Relaxed crystal structures

La5Pd2Pb (I4/mcm), relaxed in r2SCAN:
{"group": "I4/mcm", "cell": {"a": 8.297, "c": 14.078}, "sites": [["La", "4c", 0, 0, 0], ["La", "16l", 0.1565, 0.6565, 0.1402], ["Pd", "8h", 0.3644, 0.8644, 0], ["Pb", "4a", 0, 0, 0.25]]}

Ca5Pd2Pb (I4/mcm), no spin, relaxed in r2SCAN:
{"group": "I4/mcm", "cell": {"a": 7.9, "c": 14.544}, "sites": [["Ca", "4c", 0, 0, 0], ["Ca", "16l", 0.1697, 0.6697, 0.1348], ["Pd", "8h", 0.3761, 0.8761, 0], ["Pb", "4a", 0, 0, 0.25]]}

Pd2Tl2Pb13 (I4/m), relaxed in r2SCAN:
{"group": "I4/m", "cell": {"a": 7.773, "c": 16.348}, "sites": [["Pd", "4e", 0, 0, 0.0951], ["Pb", "8h", 0.1221, 0.3024, 0], ["Pb", "2b", 0, 0, 0.5], ["Pb", "16i", 0.3259, 0.1352, 0.1642], ["Tl", "4e", 0, 0, 0.2856]]}

Ba5PdPb2 (Fmmm), relaxed in r2SCAN:
{"group": "Fmmm", "cell": {"a": 12.85, "b": 12.789, "c": 16.273}, "sites": [["Ba", "8e", 0.25, 0.25, 0], ["Ba", "16m", 0, 0.1674, 0.1406], ["Ba", "16n", 0.3152, 0, 0.1364], ["Pd", "8g", 0.1086, 0, 0], ["Pb", "8h", 0, 0.3767, 0], ["Pb", "8f", 0.25, 0.25, 0.25]]}

Ba5Pb3 (I4/mcm), no spin, relaxed in r2SCAN:
{"group": "I4/mcm", "cell": {"a": 9.151, "c": 17.33}, "sites": [["Ba", "4c", 0, 0, 0], ["Ba", "16l", 0.1785, 0.6785, 0.1414], ["Pb", "8h", 0.3811, 0.8811, 0], ["Pb", "4a", 0, 0, 0.25]]}

Ba5PdGaPb (Fmmm), relaxed in r2SCAN:
{"group": "Fmmm", "cell": {"a": 12.657, "b": 12.42, "c": 16.298}, "sites": [["Ba", "8e", 0.25, 0.25, 0], ["Ba", "16m", 0, 0.1747, 0.1359], ["Ba", "16n", 0.3163, 0, 0.1372], ["Pd", "8g", 0.1103, 0, 0], ["Ga", "8h", 0, 0.3945, 0], ["Pb", "8f", 0.25, 0.25, 0.25]]}

Ba5PdTlPb (Fmmm), relaxed in r2SCAN:
{"group": "Fmmm", "cell": {"a": 12.831, "b": 12.734, "c": 16.225}, "sites": [["Ba", "8e", 0.25, 0.25, 0], ["Ba", "16m", 0, 0.168, 0.1397], ["Ba", "16n", 0.3139, 0, 0.1377], ["Pd", "8g", 0.109, 0, 0], ["Tl", "8h", 0, 0.3794, 0], ["Pb", "8f", 0.25, 0.25, 0.25]]}

Ba5PdInPb (Fmmm), relaxed in r2SCAN:
{"group": "Fmmm", "cell": {"a": 12.886, "b": 12.724, "c": 16.233}, "sites": [["Ba", "8e", 0.25, 0.25, 0], ["Ba", "16m", 0, 0.169, 0.139], ["Ba", "16n", 0.3109, 0, 0.1381], ["Pd", "8g", 0.1083, 0, 0], ["In", "8h", 0, 0.385, 0], ["Pb", "8f", 0.25, 0.25, 0.25]]}

Ba5PdAlPb (Fmmm), relaxed in r2SCAN:
{"group": "Fmmm", "cell": {"a": 12.775, "b": 12.555, "c": 16.283}, "sites": [["Ba", "8e", 0.25, 0.25, 0], ["Ba", "16m", 0, 0.1723, 0.1371], ["Ba", "16n", 0.3121, 0, 0.1381], ["Pd", "8g", 0.1091, 0, 0], ["Al", "8h", 0, 0.3942, 0], ["Pb", "8f", 0.25, 0.25, 0.25]]}

Ba5Al2Pb (I4/mcm), no spin, relaxed in r2SCAN:
{"group": "I4/mcm", "cell": {"a": 8.907, "c": 17.531}, "sites": [["Ba", "4c", 0, 0, 0], ["Ba", "16l", 0.1815, 0.6815, 0.1433], ["Al", "8h", 0.3972, 0.8972, 0], ["Pb", "4a", 0, 0, 0.25]]}

Ba5PdHgPb (Fmmm), relaxed in r2SCAN:
{"group": "Fmmm", "cell": {"a": 12.747, "b": 12.713, "c": 16.007}, "sites": [["Ba", "8e", 0.25, 0.25, 0], ["Ba", "16m", 0, 0.1662, 0.1394], ["Ba", "16n", 0.3157, 0, 0.1387], ["Pd", "8g", 0.1116, 0, 0], ["Hg", "8h", 0, 0.3811, 0], ["Pb", "8f", 0.25, 0.25, 0.25]]}
